Relaxed point defects in AlAsS3 (C2/m)

Each is one defect in a periodic cell, named by the atoms that it adds and removes. Nearby atoms may have rearranged, and its site needn't be the most stable one. Unless it was free, the lattice is the bulk crystal's, which may come from another functional.

One S vacancy (Al10As10S29, charge +2), relaxed in r2SCAN+rVV10:
49
Lattice="6.6298 -8.5105 -0.7297 6.6298 8.5105 -0.7297 7.2331 0 8.8129" pbc="T T T"
As 8.76 -6.759 0.094
As 8.74 -3.386 0.135
As 8.684 0.004 0.11
As 8.725 3.394 0.134
As 8.748 6.765 0.095
S 13.443 -1.651 0.502
S 13.454 1.658 0.496
S 6.76 -3.428 1.183
S 6.718 0.001 1.161
S 6.747 3.43 1.186
S 9.718 -5.09 1.385
S 9.659 -1.669 1.399
S 9.656 1.677 1.392
S 9.702 5.092 1.388
Al 14.542 -0.001 1.928
S 3.201 -0.002 2.006
Al 7.505 -5.091 2.816
Al 7.469 -1.7 2.827
Al 7.464 1.7 2.826
Al 7.498 5.087 2.819
S 12.069 -3.313 3.228
S 12.074 3.306 3.224
S 15.021 -1.676 3.412
S 15.024 1.671 3.411
S 5.4 -1.716 3.92
S 5.396 1.706 3.919
S 8.386 -3.412 4.147
S 8.393 0.001 4.118
S 8.381 3.409 4.148
Al 12.955 -5.144 4.503
Al 12.962 5.135 4.504
Al 13.141 -1.966 4.692
Al 13.14 1.953 4.688
Al 6.332 -0.004 5.226
S 17.417 -0.009 5.262
S 10.769 -1.723 5.929
S 13.578 -0.006 5.909
S 10.771 1.716 5.929
S 10.782 -5.113 5.97
S 10.797 5.099 5.963
S 13.737 -3.491 6.293
S 13.745 3.469 6.289
S 7.089 -1.695 6.865
S 7.078 1.686 6.864
As 11.767 -6.821 7.237
As 11.683 -0.005 7.172
As 11.776 6.803 7.234
As 11.684 -3.415 7.253
As 11.695 3.403 7.253

One S vacancy (Al10As10S29, charge -2), loosely relaxed in r2SCAN+rVV10:
49
Lattice="6.6298 -8.5105 -0.7297 6.6298 8.5105 -0.7297 7.2331 0 8.8129" pbc="T T T"
As 8.535 -6.508 -0.044
As 8.604 -3.904 -0.023
As 8.603 3.921 -0.022
As 8.543 6.522 -0.036
As 8.818 0.008 0.139
S 13.373 -1.665 0.539
S 13.37 1.682 0.54
S 6.754 -3.518 1.184
S 6.785 0.009 1.179
S 6.756 3.535 1.186
S 9.648 -1.681 1.346
S 9.651 1.692 1.343
S 9.721 -5.202 1.457
S 9.726 5.211 1.458
Al 13.949 0.005 2.169
Al 7.666 -1.703 2.721
Al 7.667 1.71 2.722
Al 7.51 -5.126 2.845
Al 7.511 5.133 2.847
S 12.087 -3.395 3.275
S 11.993 0.002 3.324
S 12.086 3.398 3.275
S 15.037 -1.65 3.414
S 15.038 1.655 3.413
S 5.533 -1.706 3.873
S 5.531 1.709 3.874
S 8.463 -3.428 4.136
S 8.486 0.001 4.143
S 8.464 3.432 4.139
Al 13.045 -5.127 4.471
Al 13.045 5.126 4.469
Al 12.997 -1.697 4.556
Al 12.999 1.696 4.556
Al 6.429 0 5.145
S 17.443 -0.001 5.215
S 10.805 -5.129 6.005
S 10.807 5.118 6.002
S 10.788 -1.715 6.078
S 10.796 1.712 6.08
S 13.733 -3.413 6.187
S 13.715 -0.011 6.206
S 13.741 3.393 6.187
S 7.099 -1.7 6.868
S 7.105 1.68 6.866
As 11.78 -6.845 7.232
As 11.777 6.83 7.234
As 11.785 -3.446 7.281
As 11.779 -0.008 7.337
As 11.793 3.437 7.281

One Al vacancy (Al9As10S30, charge -3), loosely relaxed in r2SCAN+rVV10:
49
Lattice="6.6298 -8.5105 -0.7297 6.6298 8.5105 -0.7297 7.2331 0 8.8129" pbc="T T T"
As 8.644 -6.796 0.078
As 8.67 6.809 0.074
As 8.732 -3.376 0.152
As 8.789 0.005 0.168
As 8.756 3.389 0.154
S 6.711 -6.629 1.067
S 6.74 6.626 1.056
S 6.782 -3.317 1.214
S 6.81 0.01 1.206
S 6.81 3.332 1.223
S 9.696 -5.11 1.344
S 9.73 5.121 1.338
S 9.755 -1.695 1.405
S 9.77 1.697 1.403
S 3.092 0.015 1.964
Al 7.527 -5.223 2.864
Al 7.476 -1.701 2.861
Al 7.491 1.704 2.867
Al 7.552 5.225 2.864
S 12.092 -3.382 3.199
S 12.068 3.381 3.201
S 11.912 -0.001 3.409
S 15.132 -1.756 3.483
S 15.119 1.769 3.489
S 5.392 -1.721 3.91
S 5.405 1.727 3.913
S 8.399 -3.392 4.119
S 8.421 3.392 4.126
S 8.358 -0.004 4.176
Al 13.095 -1.62 4.407
Al 13.082 1.622 4.408
Al 12.995 -5.075 4.474
Al 12.975 5.074 4.472
Al 6.266 -0.001 5.204
S 17.335 0.001 5.212
S 10.741 -5.085 5.998
S 10.712 5.083 6.014
S 13.649 -6.834 6.111
S 13.734 -3.442 6.146
S 10.869 -1.714 6.057
S 10.844 1.696 6.078
S 13.708 3.427 6.145
S 13.636 6.817 6.104
S 13.82 -0.004 6.198
As 18.321 -1.704 6.476
As 11.703 -6.809 7.207
As 11.82 -3.448 7.287
As 11.874 -0.014 7.276
As 11.795 3.428 7.292

One Al vacancy (Al9As10S30, charge -2, atomic moments summing to 0.7 μB), loosely relaxed in r2SCAN+rVV10:
49
Lattice="6.6298 -8.5105 -0.7297 6.6298 8.5105 -0.7297 7.2331 0 8.8129" pbc="T T T"
As 8.638 -6.791 0.055
As 8.659 6.805 0.064
As 8.73 -3.386 0.16
As 8.787 0.006 0.175
As 8.754 3.405 0.167
S 6.691 -6.67 1.044
S 6.726 6.673 1.063
S 6.769 -3.334 1.216
S 6.814 0.01 1.212
S 6.8 3.354 1.232
S 9.671 -5.13 1.354
S 9.738 -1.706 1.426
S 9.751 1.708 1.423
S 9.707 5.143 1.359
S 3.112 0.02 1.91
Al 7.455 -5.249 2.801
Al 7.51 5.253 2.824
Al 7.508 -1.721 2.861
Al 7.52 1.719 2.866
S 12.076 -3.373 3.204
S 12.043 3.378 3.207
S 11.903 0.008 3.368
S 15.036 1.643 3.447
S 15.09 -1.666 3.481
S 5.425 -1.72 3.922
S 5.434 1.724 3.925
S 8.4 -3.485 4.122
S 8.421 3.462 4.133
S 8.392 -0.008 4.171
Al 13.023 -1.617 4.448
Al 12.994 -5.07 4.479
Al 12.982 1.633 4.468
Al 12.976 5.07 4.479
Al 6.313 -0.002 5.213
S 17.409 -0.003 5.242
S 10.794 -5.106 5.989
S 10.852 -1.707 6.031
S 10.775 5.089 6.016
S 13.732 -3.407 6.14
S 10.838 1.707 6.069
S 13.723 3.402 6.136
S 13.792 0.001 6.202
S 7.067 -1.704 6.837
S 7.078 1.686 6.844
As 11.777 -6.811 7.229
As 11.767 6.804 7.23
As 11.806 -3.437 7.266
As 11.852 -0.015 7.282
As 11.809 3.423 7.291

One As vacancy (Al10As9S30, charge -3), loosely relaxed in r2SCAN+rVV10:
49
Lattice="6.6298 -8.5105 -0.7297 6.6298 8.5105 -0.7297 7.2331 0 8.8129" pbc="T T T"
As 8.573 0.012 -0.016
As 8.625 -6.796 0.076
As 8.66 -3.421 0.074
As 8.668 3.446 0.074
As 8.627 6.822 0.071
S 13.331 -1.68 0.483
S 13.326 1.708 0.48
S 6.733 -3.4 1.2
S 6.701 0.012 1.181
S 6.737 3.436 1.202
S 9.645 -5.116 1.332
S 9.636 -1.688 1.275
S 9.635 1.71 1.284
S 9.663 5.133 1.314
S 3.016 0.008 2.005
Al 14.055 -0.003 2.2
Al 7.514 -1.698 2.816
Al 7.519 1.701 2.814
Al 7.445 -5.127 2.89
Al 7.444 5.125 2.896
S 12.082 -3.351 3.306
S 12.063 -0.009 3.33
S 12.078 3.344 3.29
S 15.056 -1.714 3.365
S 15.049 1.707 3.368
S 5.46 -1.713 3.891
S 5.466 1.708 3.894
S 8.413 -3.402 4.112
S 8.443 -0.002 4.105
S 8.42 3.399 4.111
Al 12.991 -5.095 4.52
Al 12.98 5.078 4.514
Al 13.046 -1.602 4.787
Al 13.036 1.58 4.787
S 17.464 -0.014 5.088
Al 6.375 -0.007 5.19
S 10.843 -5.191 5.922
S 10.829 5.165 5.912
S 13.818 -3.508 6.187
S 10.989 -1.736 6.241
S 13.999 -0.015 6.153
S 10.969 1.706 6.203
S 13.791 3.472 6.188
S 7.108 -1.692 6.843
S 7.117 1.653 6.845
As 11.738 -6.866 7.126
As 11.73 6.829 7.124
As 11.784 3.376 7.249
As 11.817 -3.418 7.26

One As vacancy (Al10As9S30, charge -2, atomic moments summing to 0.7 μB), relaxed in r2SCAN+rVV10:
49
Lattice="6.6298 -8.5105 -0.7297 6.6298 8.5105 -0.7297 7.2331 0 8.8129" pbc="T T T"
As 8.662 -6.793 0.086
As 8.695 -3.411 0.092
As 8.675 0.012 0.079
As 8.696 3.427 0.091
As 8.661 6.817 0.081
S 13.351 -1.693 0.474
S 13.349 1.718 0.472
S 6.758 -3.387 1.195
S 6.742 0.01 1.178
S 6.756 3.417 1.196
S 9.681 -1.693 1.326
S 9.681 1.708 1.334
S 9.673 5.126 1.334
S 9.663 -5.112 1.353
S 3.025 0.007 2.034
Al 14.044 -0.002 2.158
Al 7.512 -1.697 2.833
Al 7.512 1.696 2.831
Al 7.459 -5.117 2.877
Al 7.458 5.115 2.878
S 12.018 -0.009 3.248
S 12.058 3.382 3.243
S 12.063 -3.39 3.257
S 15.015 -1.697 3.395
S 15.007 1.689 3.402
S 5.448 -1.706 3.903
S 5.451 1.699 3.907
S 8.415 -3.403 4.124
S 8.441 -0.003 4.123
S 8.418 3.399 4.117
Al 12.99 -5.109 4.519
Al 12.979 5.093 4.515
Al 12.945 -1.669 4.656
Al 12.928 1.652 4.656
Al 6.372 -0.007 5.196
S 17.408 -0.009 5.178
S 10.842 -5.166 5.934
S 10.828 5.146 5.931
S 13.815 -0.014 6.098
S 13.791 3.455 6.149
S 13.816 -3.489 6.15
S 11.048 -1.694 6.237
S 11.013 1.676 6.192
S 7.096 -1.686 6.849
S 7.102 1.651 6.851
As 11.742 -6.841 7.163
As 11.817 3.381 7.247
As 11.735 6.814 7.159
As 11.85 -3.424 7.261

One interstitial S atom (Al10As10S31, charge -2), loosely relaxed in r2SCAN+rVV10:
51
Lattice="6.6298 -8.5105 -0.7297 6.6298 8.5105 -0.7297 7.2331 0 8.8129" pbc="T T T"
S 4.962 -5.105 0.074
As 8.754 0.02 0.14
As 8.787 3.412 0.13
As 8.748 6.791 0.144
As 8.958 -3.384 0.178
S 13.401 -1.675 0.449
As 2.32 1.675 0.91
S 6.778 -0.05 1.17
S 6.728 3.404 1.206
S 7.012 -6.878 1.268
S 7.03 -3.358 1.267
S 9.892 -5.114 1.445
S 9.856 -1.619 1.397
S 9.651 5.108 1.445
S 9.633 1.711 1.454
S 3.224 -0.081 2.126
Al 14.2 -0.027 2.178
Al 7.382 1.732 2.834
Al 7.367 5.079 2.843
Al 7.651 -5.11 2.904
Al 7.585 -1.677 2.898
S 12.11 0.059 3.148
S 11.954 -3.411 3.214
S 12.177 3.405 3.177
S 14.935 -1.785 3.444
S 15.127 1.678 3.485
S 5.495 -1.763 3.871
S 5.341 1.701 3.938
S 8.505 -3.383 4.211
S 8.323 0.086 4.164
S 8.289 3.411 4.169
Al 13.03 1.699 4.52
Al 13.04 5.11 4.516
Al 12.864 -5.109 4.582
Al 12.826 -1.692 4.553
S 17.357 -0.202 4.975
Al 6.219 -0.011 5.276
S 10.708 -1.5 5.716
S 10.777 1.782 5.916
S 10.788 5.04 5.915
S 10.689 -5.138 6.055
S 13.616 -6.813 6.173
S 13.587 -3.389 6.181
S 13.675 0.015 6.159
S 13.74 3.402 6.173
S 13.693 6.798 6.152
As 18.339 1.743 6.673
As 11.615 -0.032 7.093
As 11.635 6.845 7.093
As 11.746 3.407 7.194
As 11.664 -3.477 7.387

One interstitial S atom (Al10As10S31, charge -1, atomic moments summing to 0.7 μB), loosely relaxed in r2SCAN+rVV10:
51
Lattice="6.6298 -8.5105 -0.7297 6.6298 8.5105 -0.7297 7.2331 0 8.8129" pbc="T T T"
S 5.066 -5.18 0.001
As 8.686 0.007 0.128
As 8.804 -3.423 0.155
As 8.758 3.407 0.153
As 8.799 6.792 0.155
As 2.301 1.662 0.923
S 6.723 -0.043 1.185
S 6.739 3.405 1.198
S 6.83 6.816 1.208
S 7.005 -6.929 1.309
S 6.862 -3.416 1.266
S 9.822 -5.088 1.431
S 9.715 -1.673 1.383
S 9.625 1.679 1.435
S 9.698 5.09 1.442
S 3.251 -0.067 2.136
Al 14.24 -0.029 2.212
Al 7.401 1.73 2.835
Al 7.45 5.1 2.842
Al 7.6 -5.139 2.912
Al 7.514 -1.655 2.894
S 12.021 -3.382 3.18
S 12.133 0.036 3.159
S 12.138 3.388 3.198
S 15.015 -1.762 3.478
S 15.131 1.699 3.519
S 5.434 -1.74 3.926
S 5.351 1.722 3.941
S 8.451 -3.371 4.162
S 8.331 0.07 4.157
S 8.342 3.408 4.152
Al 12.909 -5.068 4.525
Al 13.019 1.69 4.533
Al 13.014 5.097 4.522
Al 12.884 -1.689 4.551
S 17.348 -0.183 5.102
Al 6.247 0.009 5.268
S 10.739 -1.553 5.726
S 10.766 1.763 5.922
S 10.702 -5.004 5.989
S 10.782 5.048 5.96
S 13.644 -6.809 6.121
S 13.652 -3.382 6.163
S 13.667 0.019 6.184
S 13.726 3.407 6.175
S 13.702 6.8 6.15
As 11.609 -0.04 7.112
As 11.716 -6.669 7.238
As 11.744 3.382 7.22
As 11.697 6.801 7.165
As 11.724 -3.403 7.339

One interstitial S atom (Al10As10S31, charge -3, atomic moments summing to 0.6 μB), loosely relaxed in r2SCAN+rVV10:
51
Lattice="6.6298 -8.5105 -0.7297 6.6298 8.5105 -0.7297 7.2331 0 8.8129" pbc="T T T"
As 8.53 6.409 -0.039
S 4.941 -5.075 0.096
As 8.612 3.602 0.08
As 8.945 -3.371 0.194
As 8.749 0.028 0.177
S 13.337 -1.731 0.453
As 2.31 1.66 0.905
S 6.75 -0.049 1.196
S 6.656 3.417 1.228
S 6.983 -6.872 1.259
S 7.007 -3.34 1.282
S 9.827 -1.633 1.427
S 9.844 -5.077 1.454
S 9.585 1.665 1.464
S 9.605 5.085 1.504
S 3.155 -0.011 2.101
Al 14.311 -0.039 2.082
Al 7.436 1.724 2.815
Al 7.38 5.087 2.848
Al 7.658 -5.109 2.887
Al 7.581 -1.666 2.908
S 12.189 0.039 3.116
S 12.19 3.4 3.185
S 11.984 -3.412 3.253
S 14.975 -1.782 3.432
S 15.157 1.69 3.464
S 5.496 -1.754 3.895
S 5.383 1.727 3.95
S 8.502 -3.38 4.218
S 8.327 0.078 4.193
S 8.318 3.412 4.167
Al 12.883 -1.686 4.543
Al 13.072 1.68 4.485
Al 13.046 5.111 4.516
Al 12.911 -5.107 4.593
S 17.363 -0.19 4.989
Al 6.22 0.013 5.28
S 10.753 -1.485 5.699
S 10.8 1.77 5.906
S 10.797 5.037 5.92
S 10.716 -5.114 6.072
S 13.635 -6.809 6.199
S 13.634 -3.382 6.193
S 13.707 0.024 6.156
S 13.754 3.396 6.167
S 13.684 6.805 6.169
As 18.255 -1.656 6.375
As 18.356 1.779 6.712
As 11.645 -0.03 7.097
As 11.758 3.396 7.187
As 11.7 -3.455 7.402

One interstitial Al atom (Al11As10S30, charge +3), loosely relaxed in r2SCAN+rVV10:
51
Lattice="6.6298 -8.5105 -0.7297 6.6298 8.5105 -0.7297 7.2331 0 8.8129" pbc="T T T"
As 8.707 -6.798 0.097
As 8.702 -3.406 0.086
As 8.759 -0.016 0.128
As 8.757 3.438 0.118
As 8.692 6.832 0.081
S 13.361 -1.671 0.448
S 13.377 1.712 0.464
S 6.739 -3.419 1.176
S 6.784 0.006 1.184
S 9.939 1.713 1.208
S 6.788 3.416 1.187
S 9.691 -5.094 1.339
S 9.681 -1.726 1.385
S 9.68 5.147 1.373
Al 14.18 0.028 2.027
S 3.055 0.001 2.069
Al 7.551 -5.123 2.757
Al 7.521 -1.758 2.779
Al 7.205 1.706 2.809
Al 7.518 5.171 2.778
S 12.133 -3.447 3.211
S 12.023 0.091 3.301
S 15.151 1.706 3.331
S 12.021 3.315 3.3
S 14.99 -1.656 3.41
Al 10.245 1.704 3.669
S 5.502 -1.659 3.935
S 8.469 0.092 4.045
S 5.338 1.702 4.02
S 8.468 3.315 4.046
S 8.357 -3.444 4.142
Al 13.281 1.7 4.541
Al 12.942 -5.131 4.594
Al 12.975 -1.763 4.571
Al 12.969 5.165 4.569
Al 6.307 0.019 5.323
S 17.431 -0.008 5.283
S 10.81 -5.105 6.014
S 10.814 -1.742 5.977
S 10.808 5.134 5.961
S 10.553 1.694 6.137
S 13.763 -3.433 6.172
S 13.708 -0.009 6.161
S 13.703 3.402 6.164
S 7.122 -1.685 6.902
S 7.116 1.695 6.882
As 11.737 -0.029 7.225
As 11.728 3.423 7.22
As 11.79 -6.816 7.257
As 11.803 -3.424 7.271
As 11.789 6.811 7.263

One interstitial Al atom (Al11As10S30, charge +2, atomic moments summing to 0.5 μB), loosely relaxed in r2SCAN+rVV10:
51
Lattice="6.6298 -8.5105 -0.7297 6.6298 8.5105 -0.7297 7.2331 0 8.8129" pbc="T T T"
As 8.717 -6.79 0.094
As 8.734 -3.361 0.089
As 8.682 -0.068 0.055
As 8.715 3.405 0.103
As 8.69 6.816 0.089
S 13.358 -1.671 0.454
S 6.755 -6.799 1.196
S 6.758 -3.418 1.17
S 6.75 -0.007 1.164
S 6.759 3.412 1.18
S 9.696 -5.098 1.348
S 9.871 1.697 1.257
S 9.685 -1.701 1.403
S 9.665 5.131 1.371
Al 14.179 0.029 2.037
S 3.055 0.001 2.069
Al 7.554 -5.115 2.763
Al 7.512 -1.753 2.775
Al 7.234 1.691 2.781
Al 7.512 5.163 2.776
S 12.125 -3.439 3.214
S 12.042 0.081 3.302
S 15.135 1.71 3.344
S 12.043 3.34 3.298
S 14.997 -1.664 3.406
Al 10.245 1.704 3.673
S 5.493 -1.672 3.938
S 8.446 0.067 4.049
S 5.354 1.698 4.006
S 8.449 3.326 4.045
S 8.367 -3.432 4.141
Al 12.943 -5.131 4.583
Al 12.98 -1.755 4.573
Al 13.255 1.715 4.569
Al 12.977 5.16 4.574
Al 6.305 0.011 5.316
S 17.425 -0.005 5.273
S 10.805 5.108 5.946
S 10.809 -5.103 6.012
S 10.827 -1.724 5.977
S 10.62 1.711 6.089
S 13.766 -3.432 6.165
S 13.735 -0.004 6.169
S 13.743 3.414 6.183
S 7.103 -1.686 6.908
S 7.109 1.695 6.881
As 11.777 0.002 7.242
As 11.778 -6.824 7.254
As 11.804 -3.407 7.26
As 11.811 3.475 7.292
As 11.757 6.767 7.259

One interstitial As atom (Al10As11S30, charge +5), relaxed in r2SCAN+rVV10:
51
Lattice="6.6298 -8.5105 -0.7297 6.6298 8.5105 -0.7297 7.2331 0 8.8129" pbc="T T T"
As 8.549 3.572 -0.272
As 8.702 -6.642 0.065
As 8.816 -3.26 0.127
As 8.852 0.089 0.19
S 13.131 -1.395 0.272
As 1.81 -1.346 0.538
S 9.705 5.36 0.532
S 10.054 2.145 0.883
S 6.789 -6.624 1.23
S 6.853 -3.304 1.204
S 6.866 0.072 1.245
S 6.779 3.684 1.243
S 9.773 -5.003 1.363
S 9.732 -1.56 1.496
S 2.953 0.072 1.987
Al 14.137 0.104 2.074
Al 6.844 1.867 2.598
Al 6.907 5.558 2.609
Al 7.778 -5.053 2.747
As 9.987 3.438 2.828
Al 7.496 -1.715 2.852
S 15.011 -1.868 3.155
S 11.892 -3.436 3.31
S 12.128 -0.023 3.317
S 12.126 3.306 3.271
S 15.077 1.739 3.45
S 5.422 -1.706 3.9
S 5.206 1.669 4.04
S 8.602 1.932 4.071
S 8.369 -3.365 4.242
S 8.512 -0.127 4.46
Al 13.076 -1.77 4.568
Al 12.931 5.183 4.604
Al 12.562 -5.158 4.732
Al 13.147 1.505 4.717
S 17.285 -0.073 5.209
Al 6.172 -0.077 5.363
S 13.896 -3.6 5.939
S 10.724 4.969 5.872
S 13.599 -6.873 6.141
S 10.968 1.524 6.118
S 13.687 3.396 6.127
S 11.006 -1.813 6.213
S 13.961 -0.159 6.249
S 10.732 -5.116 6.25
S 13.551 6.771 6.256
As 18.143 -1.816 6.486
As 18.333 1.522 6.574
As 11.737 3.376 7.25
As 12.125 -3.506 7.357
As 12.019 -0.111 7.405

One interstitial As atom (Al10As11S30, charge +3), loosely relaxed in r2SCAN+rVV10:
51
Lattice="6.6298 -8.5105 -0.7297 6.6298 8.5105 -0.7297 7.2331 0 8.8129" pbc="T T T"
As 8.72 -6.794 0.093
As 8.705 -3.397 0.083
As 8.689 -0.034 0.093
As 8.691 3.453 0.084
As 8.703 6.823 0.072
S 13.375 -1.653 0.443
S 9.888 1.712 1.112
S 6.786 -6.8 1.224
S 6.744 -3.437 1.175
S 6.722 0.011 1.158
S 6.732 3.416 1.169
S 9.718 -5.083 1.324
S 9.648 -1.698 1.381
S 9.656 5.123 1.364
S 3.087 -0.005 2.045
Al 14.252 0.023 2.039
Al 7.619 -5.121 2.767
Al 7.469 -1.769 2.767
Al 7.14 1.704 2.803
Al 7.482 5.183 2.761
S 12.104 -3.416 3.214
S 12.142 0.045 3.287
S 15.217 1.707 3.346
S 12.129 3.355 3.295
S 15.035 -1.689 3.402
As 10.242 1.711 3.663
S 5.456 -1.691 3.94
S 5.266 1.705 4.005
S 8.387 -3.413 4.139
S 8.348 0.049 4.052
S 8.36 3.357 4.055
Al 12.87 -5.127 4.584
Al 13.026 -1.773 4.582
Al 13.34 1.696 4.55
Al 13.007 5.177 4.585
Al 6.233 0.015 5.309
S 17.399 -0.017 5.298
S 10.78 -5.095 6.034
S 10.846 -1.715 5.976
S 10.838 5.101 5.978
S 13.755 -3.454 6.174
S 13.771 -0.011 6.18
S 10.624 1.695 6.231
S 13.763 3.4 6.185
S 7.107 -1.665 6.903
S 7.073 1.694 6.851
As 11.773 -6.817 7.261
As 11.797 -3.412 7.274
As 11.81 -0.049 7.262
As 11.805 3.437 7.269
As 11.779 6.806 7.273

One interstitial As atom (Al10As11S30, charge +4, atomic moments summing to 0.6 μB), loosely relaxed in r2SCAN+rVV10:
51
Lattice="6.6298 -8.5105 -0.7297 6.6298 8.5105 -0.7297 7.2331 0 8.8129" pbc="T T T"
As 8.631 3.593 -0.221
As 8.705 -0.219 -0.011
As 8.725 -6.648 0.098
As 8.834 -3.256 0.161
S 13.106 -1.402 0.285
As 1.793 -1.316 0.556
S 9.704 5.451 0.558
S 10.126 2.315 0.921
S 6.785 -6.644 1.227
S 6.846 -3.335 1.213
S 6.819 0.006 1.23
S 6.802 3.67 1.241
S 9.768 -5.056 1.403
S 9.708 -1.608 1.502
S 2.948 0.069 2.011
Al 14.108 0.105 2.076
Al 6.911 1.82 2.556
Al 6.905 5.538 2.603
Al 7.757 -5.055 2.753
Al 7.495 -1.721 2.838
As 10.039 3.549 2.785
S 14.987 -1.859 3.158
S 11.894 -3.445 3.31
S 12.1 -0.007 3.311
S 12.181 3.345 3.289
S 15.066 1.73 3.457
S 5.437 -1.717 3.931
S 5.257 1.66 4.019
S 8.631 1.979 4.05
S 8.389 -3.357 4.246
S 8.508 -0.092 4.447
Al 13.048 -1.759 4.554
Al 12.967 5.174 4.624
Al 12.592 -5.172 4.718
Al 13.121 1.527 4.707
S 17.295 -0.071 5.209
Al 6.203 -0.068 5.357
S 13.881 -3.582 5.947
S 10.729 4.965 5.89
S 10.941 1.551 6.121
S 13.597 -6.869 6.16
S 10.739 -5.122 6.218
S 10.978 -1.809 6.201
S 13.911 -0.145 6.225
S 13.693 3.378 6.161
S 13.561 6.771 6.269
As 18.146 -1.812 6.489
As 18.318 1.531 6.586
As 12.1 -3.504 7.347
As 11.746 3.377 7.277
As 11.982 -0.101 7.398

One interstitial As atom (Al10As11S30, charge +2, atomic moments summing to 0.5 μB), loosely relaxed in r2SCAN+rVV10:
51
Lattice="6.6298 -8.5105 -0.7297 6.6298 8.5105 -0.7297 7.2331 0 8.8129" pbc="T T T"
As 8.598 -0.072 0.004
As 8.563 3.538 -0.031
As 8.713 -6.794 0.114
As 8.687 -3.418 0.1
As 8.695 6.843 0.094
S 13.36 -1.625 0.456
S 13.399 1.714 0.517
S 6.662 -0.034 1.123
S 6.654 3.478 1.127
S 6.724 -3.455 1.191
S 9.58 1.729 1.2
S 9.611 5.119 1.344
S 9.701 -5.096 1.356
S 9.609 -1.693 1.351
S 3.071 0.018 2.082
Al 14.22 0.036 2.081
Al 7.253 1.716 2.679
Al 7.588 -5.134 2.814
Al 7.466 -1.774 2.756
Al 7.47 5.19 2.751
S 12.098 -3.41 3.213
S 12.13 0.032 3.317
S 12.127 3.367 3.325
S 15.03 -1.694 3.405
S 15.149 1.704 3.417
As 10.246 1.711 3.676
S 5.461 -1.696 3.94
S 5.341 1.705 3.933
S 8.361 0.041 4.025
S 8.364 3.375 4.031
S 8.394 -3.408 4.139
Al 12.901 -5.139 4.541
Al 13.027 -1.782 4.595
Al 13.02 5.182 4.596
Al 13.237 1.689 4.672
Al 6.272 0.03 5.263
S 17.418 -0.006 5.263
S 10.792 -5.12 5.996
S 10.884 -1.713 6.001
S 10.879 5.1 6
S 10.912 1.676 6.145
S 13.765 -3.479 6.162
S 13.843 -0.072 6.222
S 13.829 3.442 6.225
S 7.094 1.692 6.831
S 7.135 -1.649 6.887
As 11.779 -6.819 7.232
As 11.801 6.826 7.249
As 11.799 -3.434 7.252
As 11.892 3.475 7.342
As 11.934 -0.137 7.379

S in place of one Al atom (Al9As10S31, charge +1), loosely relaxed in r2SCAN+rVV10:
50
Lattice="6.6298 -8.5105 -0.7297 6.6298 8.5105 -0.7297 7.2331 0 8.8129" pbc="T T T"
As 8.722 -6.828 0.149
As 8.712 -3.415 0.115
As 8.692 0.005 0.102
As 8.705 3.424 0.111
As 8.707 6.839 0.151
S 6.728 -6.696 1.115
S 6.717 6.706 1.134
S 6.741 -3.35 1.182
S 6.753 0.003 1.197
S 6.733 3.357 1.175
S 9.679 -1.703 1.349
S 9.676 1.712 1.348
S 9.673 -5.104 1.386
S 9.662 5.111 1.385
S 3.146 0 2.108
S 14.168 -0.001 2.283
Al 7.429 -5.085 2.75
Al 7.521 -1.709 2.829
Al 7.518 1.709 2.825
Al 7.42 5.087 2.75
S 12.194 0.002 3.135
S 12.052 -3.399 3.226
S 12.058 3.396 3.221
S 15.007 -1.645 3.421
S 15.011 1.647 3.418
S 5.474 -1.698 3.949
S 5.471 1.693 3.946
S 8.423 -3.48 4.124
S 8.473 0 4.113
S 8.417 3.48 4.118
Al 13.002 -5.119 4.504
Al 13.005 5.112 4.503
Al 12.932 -1.77 4.6
Al 12.937 1.766 4.598
Al 6.413 -0.002 5.245
S 17.504 -0.004 5.276
S 10.777 -1.711 5.943
S 10.778 1.702 5.939
S 10.833 -5.139 5.99
S 10.831 5.127 5.988
S 13.679 -0.009 6.141
S 13.726 -3.418 6.179
S 13.728 3.4 6.177
S 7.16 -1.719 6.876
S 7.162 1.699 6.869
As 11.747 -3.41 7.238
As 11.711 -0.005 7.226
As 11.747 3.398 7.233
As 11.858 -6.819 7.255
As 11.852 6.803 7.254

S in place of one As atom (Al10As9S31, charge +1), loosely relaxed in r2SCAN+rVV10:
50
Lattice="6.6298 -8.5105 -0.7297 6.6298 8.5105 -0.7297 7.2331 0 8.8129" pbc="T T T"
As 8.761 -6.803 0.119
As 8.751 -3.396 0.137
As 8.705 0 0.147
As 8.736 3.397 0.134
As 8.751 6.807 0.118
S 6.807 -6.807 1.201
S 6.79 -3.409 1.209
S 6.747 -0.002 1.222
S 6.781 3.408 1.217
S 6.801 6.809 1.205
S 9.727 -5.104 1.383
S 9.704 -1.691 1.387
S 9.698 1.692 1.383
S 9.716 5.101 1.378
S 3.107 -0.002 2.093
Al 14.193 -0.001 2.089
Al 7.556 -5.098 2.83
Al 7.554 5.094 2.835
Al 7.495 -1.698 2.856
Al 7.493 1.692 2.858
S 12.088 -3.437 3.174
S 12.1 -0.005 3.191
S 12.083 3.433 3.158
S 15.089 -1.7 3.425
S 15.086 1.697 3.427
S 5.438 -1.703 3.964
S 5.438 1.694 3.97
S 8.442 -3.391 4.171
S 8.418 -0.004 4.161
S 8.443 3.383 4.174
Al 13.012 -1.75 4.398
Al 13.003 1.749 4.387
Al 12.994 -5.121 4.522
Al 12.991 5.109 4.512
Al 6.359 -0.008 5.265
S 17.438 -0.007 5.314
S 10.683 -1.639 5.923
S 10.682 1.633 5.9
S 10.805 -5.077 6.014
S 10.793 5.064 5.999
S 13.697 -3.352 6.138
S 13.685 3.326 6.13
S 13.732 -6.802 6.184
S 13.557 -0.018 6.245
S 13.726 6.772 6.181
S 11.658 -0.008 6.935
As 11.764 -3.352 7.236
As 11.744 3.331 7.221
As 11.796 -6.798 7.286
As 11.787 6.77 7.279
